Relaxed structures from a DFT study of these cases:
- butylsilane adsorbed on methylated amorphous SiO2 (a model of SiOCH), with 2.8 Si-CH3 and 1.4 OH per nm²
- the reaction O-H* + SiH3(nBu) → O-SiH2(nBu)* + H2 (SiH3(nBu) = butylsilane) on methylated amorphous SiO2 (a model of SiOCH), with 2.8 Si-CH3 and 1.4 OH per nm²

They can include metastable forms and reference structures, such as a clean host or a free molecule. Learned potentials proposed many of the starting structures, and made any amorphous part.

A slab (C8H30O56Si30), relaxed in r2SCAN+rVV10 with the first 34 atoms held:
124
Lattice="12.0481 0 0 -0.1842 12.0409 0 0 0 32.5" pbc="T T F"
H 6.495 8.504 6
H 1.397 2.37 6.221
H 5.891 4.253 6.189
H 11.44 11.547 6.236
O 0.269 11.59 6.618
O 0.771 2.226 6.933
O 8.161 3.645 7.092
H 10.634 4.226 7.212
Si 6.606 3.958 7.436
Si 6.571 8.685 7.449
Si 0.771 0.764 7.654
O 7.192 10.182 7.744
H 2.94 4.14 7.884
Si 9.444 3.98 8.027
O 5.941 2.668 8.148
O 7.549 7.546 8.092
O 5.076 8.57 8.086
O 2.237 0.405 8.21
O 6.488 5.182 8.481
O 9.145 0.083 8.704
O 11.695 0.874 8.784
O 9.067 5.368 8.81
O 3.884 10.753 8.875
O 9.703 2.679 8.951
Si 7.654 6.183 8.968
Si 7.948 10.878 9
Si 3.326 0.06 9.346
Si 10.2 1.178 9.301
Si 4.285 9.267 9.312
O 8.806 9.659 9.647
O 2.968 8.441 9.835
O 6.863 11.426 10.101
O 5.329 9.28 10.562
O 2.308 11.819 10.685
Si 3.015 4.297 9.331
O 3.012 5.892 9.465
O 4.472 1.164 9.662
Si 5.367 2.515 9.669
O 4.384 3.746 9.99
O 1.804 3.597 10.157
O 7.307 6.466 10.514
Si 2.852 7.022 10.578
O 6.539 2.63 10.804
O 10.325 1.086 10.905
Si 9.203 9.485 11.213
O 1.411 6.788 11.287
O 11.731 3.251 11.549
O 10.68 10.034 11.484
O 4.14 7.028 11.578
Si 1.301 3.312 11.673
O 9.024 7.971 11.718
Si 7.091 11.47 11.715
Si 10.467 2.329 11.934
O 9.042 3.155 11.874
Si 7.681 7.091 11.949
Si 4.976 8.395 11.916
Si 7.576 2.416 12.035
Si 2.008 0.289 12.133
O 7.931 0.851 12.06
O 8.174 10.353 12.096
O 1.973 1.926 12.223
O 0.315 11.838 12.348
O 6.415 7.962 12.516
O 1.683 4.573 12.651
O 5.861 11.275 12.745
Si 1.153 6.123 12.751
Si 11.428 10.61 12.794
O 3.989 9.239 12.873
O 8.012 5.957 13.024
O 11.688 6.134 13.342
O 0.268 9.362 13.302
O 2.741 11.6 13.25
O 10.756 1.818 13.428
O 7.056 2.769 13.53
H 9.215 3.885 13.743
O 1.924 7.17 13.74
O 10.389 11.248 13.882
Si 3.359 10.269 13.955
Si 1.13 8.477 14.355
Si 5.957 11.263 14.411
Si 10.292 0.702 14.506
O 9.159 4.272 14.627
Si 8.498 5.768 14.569
H 7.046 9.134 14.724
H 8.27 10.394 14.719
O 8.745 1.016 14.819
O 6.196 0.748 14.928
Si 7.355 1.881 14.905
Si 11.295 6.477 14.927
O 2.276 9.484 14.88
H 1.811 1.338 15.045
O 9.705 6.803 14.957
O 4.526 10.72 14.951
C 7.267 10.15 15.056
H 2.827 3.608 15.292
H 6.222 5.456 15.376
O 0.057 7.843 15.386
H 11.426 4.152 15.716
C 7.079 6.049 15.698
H 6.791 7.102 15.663
O 11.137 0.863 15.86
H 4.122 2.668 15.996
H 0.888 5.045 15.984
C 11.845 5.109 16.022
H 2.803 0.409 16.142
C 1.934 1.074 16.104
H 7.244 10.167 16.148
C 3.233 3.258 16.248
H 0.232 10.778 16.238
C 7.229 2.787 16.493
H 6.341 3.417 16.532
Si 0.387 0.173 16.614
H 4.28 5.137 16.606
H 8.107 3.392 16.702
H 7.308 5.8 16.734
C 2.209 2.345 16.915
H 1.283 2.91 17.071
C 3.615 4.445 17.123
H 11.566 5.298 17.061
H 7.13 2.031 17.276
H 2.731 5.01 17.431
H 2.562 2.067 17.914
H 4.12 4.113 18.035
H 0.154 0.292 18.074

A slab (C8H30O56Si30), relaxed in r2SCAN+rVV10 with the first 34 atoms held:
124
Lattice="12.0481 0 0 -0.1842 12.0409 0 0 0 32.5" pbc="T T F"
H 6.495 8.504 6
H 1.397 2.37 6.221
H 5.891 4.253 6.189
H 11.44 11.547 6.236
O 0.269 11.59 6.618
O 0.771 2.226 6.933
O 8.161 3.645 7.092
H 10.634 4.226 7.212
Si 6.606 3.958 7.436
Si 6.571 8.685 7.449
Si 0.771 0.764 7.654
O 7.192 10.182 7.744
H 2.94 4.14 7.884
Si 9.444 3.98 8.027
O 5.941 2.668 8.148
O 7.549 7.546 8.092
O 5.076 8.57 8.086
O 2.237 0.405 8.21
O 6.488 5.182 8.481
O 9.145 0.083 8.704
O 11.695 0.874 8.784
O 9.067 5.368 8.81
O 3.884 10.753 8.875
O 9.703 2.679 8.951
Si 7.654 6.183 8.968
Si 7.948 10.878 9
Si 3.326 0.06 9.346
Si 10.2 1.178 9.301
Si 4.285 9.267 9.312
O 8.806 9.659 9.647
O 2.968 8.441 9.835
O 6.863 11.426 10.101
O 5.329 9.28 10.562
O 2.308 11.819 10.685
Si 3.012 4.295 9.33
O 2.999 5.889 9.474
O 4.472 1.165 9.663
Si 5.366 2.516 9.67
O 4.381 3.746 9.99
O 1.8 3.582 10.143
O 7.309 6.461 10.518
Si 2.845 7.025 10.581
O 6.535 2.633 10.81
O 10.322 1.083 10.904
Si 9.203 9.48 11.212
O 1.402 6.805 11.29
O 11.724 3.253 11.539
O 10.683 10.024 11.479
O 4.135 7.029 11.579
Si 1.294 3.31 11.659
O 9.018 7.968 11.72
Si 7.093 11.466 11.714
Si 10.466 2.325 11.932
O 9.041 3.151 11.88
Si 4.968 8.398 11.916
Si 7.575 2.413 12.039
Si 7.673 7.091 11.954
Si 2.006 0.293 12.132
O 7.929 0.848 12.056
O 8.181 10.354 12.096
O 1.966 1.929 12.22
O 0.317 11.829 12.335
O 6.408 7.967 12.515
O 1.677 4.579 12.624
Si 1.152 6.126 12.749
O 5.866 11.263 12.746
Si 11.439 10.598 12.785
O 3.976 9.245 12.865
O 7.992 5.968 13.045
O 0.284 9.35 13.283
O 2.739 11.613 13.257
O 10.772 1.807 13.419
O 11.695 6.127 13.357
O 7.065 2.755 13.541
H 9.21 3.901 13.738
O 1.933 7.165 13.743
O 10.415 11.229 13.891
Si 3.358 10.275 13.955
Si 1.139 8.474 14.349
Si 5.968 11.241 14.412
Si 10.318 0.689 14.498
H 3.085 4.143 14.542
O 9.163 4.282 14.625
Si 8.501 5.778 14.584
H 7.043 9.1 14.716
H 8.274 10.356 14.712
O 8.766 0.99 14.801
H 3.719 1.7 14.839
H 4.798 3.908 14.836
O 6.231 0.72 14.935
Si 7.383 1.857 14.907
Si 11.302 6.483 14.938
O 2.267 9.499 14.881
O 4.53 10.714 14.948
O 9.713 6.814 14.952
C 7.269 10.114 15.049
C 3.808 3.803 15.286
H 1.411 2.42 15.37
O 0.063 7.854 15.383
H 6.227 5.528 15.485
C 3.531 2.362 15.689
H 2.126 0.018 15.779
O 11.164 0.884 15.837
H 11.423 4.169 15.774
C 7.129 6.071 15.767
H 6.89 7.136 15.78
H 3.749 4.48 16.144
H 0.88 5.064 16.058
C 11.837 5.133 16.066
H 7.248 10.13 16.142
C 2.104 2.141 16.174
H 4.231 2.043 16.469
C 7.286 2.76 16.5
H 6.424 3.425 16.544
C 1.849 0.691 16.597
H 8.188 3.329 16.708
H 7.405 5.785 16.783
Si 0.084 0.34 17.047
H 1.885 2.818 17.008
H 11.531 5.347 17.092
H 11.712 10.925 17.238
H 7.159 2.005 17.281
H 2.5 0.416 17.435
H 11.729 1.067 18.277
